Relaxed surfaces of InCu3Zn3 (I4mm)

Miller indices refer to the conventional cell with roughly a = 3.0 Å, c = 21.9 Å. A slab's termination, or an adsorbate's site, needn't be the most stable one. Unless it was free, the lattice is the bulk crystal's, which may come from another functional.

A (001) slab (3 Cu, 1 In and 3 Zn atoms), relaxed in r2SCAN with the first 3 atoms held:
7
Lattice="3.0285 0 0 0 3.0285 0 0 0 22.9689" pbc="T T F"
Zn 0 0 10.324
Cu 1.514 1.514 11.683
Zn 0 0 13.069
In 0 0 7.128
Cu 1.514 1.514 8.992
Cu 1.514 1.514 14.494
Zn 0 0 15.758
